Relaxed surfaces of As4Ni4MnTeRe2O26 (P3)

Miller indices refer to the conventional cell with roughly a = 4.9 Å, c = 20.6 Å. A slab's termination, or an adsorbate's site, needn't be the most stable one. Unless it was free, the lattice is the bulk crystal's, which may come from another functional.

A (0001) slab (4 As, 1 Mn, 4 Ni, 26 O, 2 Re and 1 Te atoms, net moment 1 μB), relaxed in r2SCAN+rVV10+U with the first 26 atoms held:
38
Lattice="4.8529 0 0 -2.4265 4.2028 0 0 0 34.8819" pbc="T T F"
O 0.889 1.545 12.014
O -1.533 2.66 12.014
O 0.644 4.2 12.014
As 2.426 1.401 13.009
As 0 2.802 13.028
O 1.753 0.002 14.013
O 3.975 1.517 14.013
O 1.552 2.683 14.013
Ni 0 0 15.204
O 3.093 0 16.389
O 0.88 1.524 16.389
O 3.306 2.679 16.389
As 2.426 1.401 17.387
As 0 2.802 17.383
O -0.882 1.53 18.383
O 1.543 2.674 18.383
O -0.661 4.202 18.383
Ni 0 0 19.552
O 3.152 0.019 20.755
O 0.867 1.463 20.755
O 3.26 2.72 20.755
Mn 2.426 1.401 21.8
Te 0 2.802 21.811
O 1.732 0.026 22.872
O 3.964 1.487 22.872
O 1.583 2.69 22.872
O 0 2.802 7.278
Re 0 2.802 8.971
O -0.746 1.352 9.576
O 1.629 2.88 9.576
O -0.882 4.173 9.576
Ni 0 0 10.875
Ni 0 0 24.023
O 3.303 0.024 25.312
O 0.796 1.33 25.312
O 3.18 2.848 25.312
Re 2.426 1.401 25.913
O 2.426 1.401 27.605

A (0001) slab (8 As, 2 Mn, 8 Ni, 52 O, 4 Re and 2 Te atoms, net moment 2 μB), relaxed in r2SCAN+rVV10+U with the first 43 atoms held:
76
Lattice="4.8529 0 0 -2.4265 4.2028 0 0 0 55.4374" pbc="T T F"
As 2.426 1.401 17.387
As 0 2.802 17.383
O -0.882 1.53 18.383
O 1.543 2.674 18.383
O -0.661 4.202 18.383
Ni 0 0 19.552
O 3.152 0.019 20.755
O 0.867 1.463 20.755
O 3.26 2.72 20.755
Mn 2.426 1.401 21.8
Te 0 2.802 21.811
O 1.732 0.026 22.872
O 3.964 1.487 22.872
O 1.583 2.69 22.872
Ni 0 0 24.019
O 3.307 0.036 25.307
O 0.805 1.321 25.307
O 3.168 2.845 25.307
Re 2.426 1.401 25.921
O 2.426 1.401 27.622
O 0 2.802 27.816
Re 0 2.802 29.516
O -0.735 1.355 30.134
O 1.62 2.889 30.134
O -0.885 4.161 30.134
Ni 0 0 31.433
O 0.889 1.545 32.57
O -1.533 2.66 32.57
O 0.644 4.2 32.57
As 2.426 1.401 33.565
As 0 2.802 33.584
O 1.753 0.002 34.569
O 3.975 1.517 34.569
O 1.552 2.683 34.569
Ni 0 0 35.759
O 3.093 0 36.945
O 0.88 1.524 36.945
O 3.306 2.679 36.945
As 2.426 1.401 37.942
As 0 2.802 37.938
O -0.882 1.53 38.938
O 1.543 2.674 38.938
O -0.661 4.202 38.938
O 0 2.802 7.278
Re 0 2.802 8.971
O -0.746 1.352 9.576
O 1.629 2.88 9.576
O -0.882 4.173 9.576
Ni 0 0 10.875
O 0.889 1.545 12.014
O -1.533 2.66 12.014
O 0.644 4.2 12.014
As 2.426 1.401 13.009
As 0 2.802 13.028
O 1.753 0.002 14.013
O 3.975 1.517 14.013
O 1.552 2.683 14.013
Ni 0 0 15.204
O 3.093 0 16.389
O 0.88 1.524 16.389
O 3.306 2.679 16.389
Ni 0 0 40.107
O 3.152 0.019 41.311
O 0.867 1.463 41.311
O 3.26 2.72 41.311
Mn 2.426 1.401 42.355
Te 0 2.802 42.367
O 1.732 0.026 43.427
O 3.964 1.487 43.427
O 1.583 2.69 43.427
Ni 0 0 44.578
O 3.303 0.024 45.867
O 0.796 1.33 45.867
O 3.18 2.848 45.867
Re 2.426 1.401 46.469
O 2.426 1.401 48.161
